Relaxed structures: Ca2FeO3Br

In Ca2FeO3Br, every Fe atom was replaced by Cr, Mn, Co or Ni. Each began in the structure of Ca2FeO3Br, and the atoms and the lattice relaxed within its symmetry.

Ca2FeO3Br (P4/nmm), spin-polarized, not the ground state, relaxed in rVV10:
{"group": "P4/nmm", "origin": 2, "cell": {"a": 3.836, "c": 14.925}, "sites": [["Br", "2c", 0.25, 0.25, 0.4089], ["Ca", "2c", 0.25, 0.25, 0.6866], ["Ca", "2c", 0.25, 0.25, 0.9134], ["Fe", "2c", 0.25, 0.25, 0.1927], ["O", "2c", 0.25, 0.25, 0.0633], ["O", "4f", 0.25, 0.75, 0.213]]}

Ca2FeO3Br (P4/nmm), spin-polarized, not the ground state, relaxed in HSE06+D3(BJ):
{"group": "P4/nmm", "origin": 2, "cell": {"a": 3.828, "c": 14.332}, "sites": [["Br", "2c", 0.25, 0.25, 0.4123], ["Ca", "2c", 0.25, 0.25, 0.6811], ["Ca", "2c", 0.25, 0.25, 0.9105], ["Fe", "2c", 0.25, 0.25, 0.1944], ["O", "2c", 0.25, 0.25, 0.0642], ["O", "4f", 0.25, 0.75, 0.2175]]}

Ca2CrO3Br (P4/nmm), spin-polarized, not the ground state, relaxed in rVV10:
{"group": "P4/nmm", "origin": 2, "cell": {"a": 3.869, "c": 14.583}, "sites": [["Br", "2c", 0.25, 0.25, 0.4079], ["Ca", "2c", 0.25, 0.25, 0.6863], ["Ca", "2c", 0.25, 0.25, 0.9127], ["Cr", "2c", 0.25, 0.25, 0.1944], ["O", "2c", 0.25, 0.25, 0.0654], ["O", "4f", 0.25, 0.75, 0.2141]]}

Ca2CrO3Br (P4/nmm), spin-polarized, not the ground state, relaxed in HSE06+D3(BJ):
{"group": "P4/nmm", "origin": 2, "cell": {"a": 3.813, "c": 14.098}, "sites": [["Br", "2c", 0.25, 0.25, 0.4104], ["Ca", "2c", 0.25, 0.25, 0.683], ["Ca", "2c", 0.25, 0.25, 0.9119], ["Cr", "2c", 0.25, 0.25, 0.1989], ["O", "2c", 0.25, 0.25, 0.0673], ["O", "4f", 0.25, 0.75, 0.2167]]}

Ca2MnO3Br (P4/nmm), spin-polarized, not the ground state, relaxed in rVV10:
{"group": "P4/nmm", "origin": 2, "cell": {"a": 3.806, "c": 15.152}, "sites": [["Br", "2c", 0.25, 0.25, 0.4092], ["Ca", "2c", 0.25, 0.25, 0.686], ["Ca", "2c", 0.25, 0.25, 0.9169], ["Mn", "2c", 0.25, 0.25, 0.1956], ["O", "2c", 0.25, 0.25, 0.0642], ["O", "4f", 0.25, 0.75, 0.2149]]}

Ca2MnO3Br (P4/nmm), spin-polarized, not the ground state, relaxed in HSE06+D3(BJ):
{"group": "P4/nmm", "origin": 2, "cell": {"a": 3.726, "c": 14.917}, "sites": [["Br", "2c", 0.25, 0.25, 0.411], ["Ca", "2c", 0.25, 0.25, 0.6832], ["Ca", "2c", 0.25, 0.25, 0.9179], ["Mn", "2c", 0.25, 0.25, 0.1986], ["O", "2c", 0.25, 0.25, 0.0652], ["O", "4f", 0.25, 0.75, 0.2181]]}

Ca2CoO3Br (P4/nmm), relaxed in rVV10:
{"group": "P4/nmm", "origin": 2, "cell": {"a": 3.759, "c": 14.886}, "sites": [["Br", "2c", 0.25, 0.25, 0.4057], ["Ca", "2c", 0.25, 0.25, 0.6906], ["Ca", "2c", 0.25, 0.25, 0.913], ["Co", "2c", 0.25, 0.25, 0.1879], ["O", "2c", 0.25, 0.25, 0.0641], ["O", "4f", 0.25, 0.75, 0.2094]]}

Ca2CoO3Br (P4/nmm), relaxed in HSE06+D3(BJ):
{"group": "P4/nmm", "origin": 2, "cell": {"a": 3.704, "c": 14.3}, "sites": [["Br", "2c", 0.25, 0.25, 0.4071], ["Ca", "2c", 0.25, 0.25, 0.6884], ["Ca", "2c", 0.25, 0.25, 0.9123], ["Co", "2c", 0.25, 0.25, 0.1934], ["O", "2c", 0.25, 0.25, 0.0675], ["O", "4f", 0.25, 0.75, 0.2104]]}

Ca2NiO3Br (P4/nmm), spin-polarized, relaxed in rVV10:
{"group": "P4/nmm", "origin": 2, "cell": {"a": 3.75, "c": 15.125}, "sites": [["Br", "2c", 0.25, 0.25, 0.4073], ["Ca", "2c", 0.25, 0.25, 0.6887], ["Ca", "2c", 0.25, 0.25, 0.9146], ["Ni", "2c", 0.25, 0.25, 0.1905], ["O", "2c", 0.25, 0.25, 0.0632], ["O", "4f", 0.25, 0.75, 0.2122]]}

Ca2NiO3Br (P4/nmm), spin-polarized, relaxed in HSE06+D3(BJ):
{"group": "P4/nmm", "origin": 2, "cell": {"a": 3.651, "c": 14.9}, "sites": [["Br", "2c", 0.25, 0.25, 0.4089], ["Ca", "2c", 0.25, 0.25, 0.6866], ["Ca", "2c", 0.25, 0.25, 0.9166], ["Ni", "2c", 0.25, 0.25, 0.194], ["O", "2c", 0.25, 0.25, 0.0651], ["O", "4f", 0.25, 0.75, 0.2141]]}
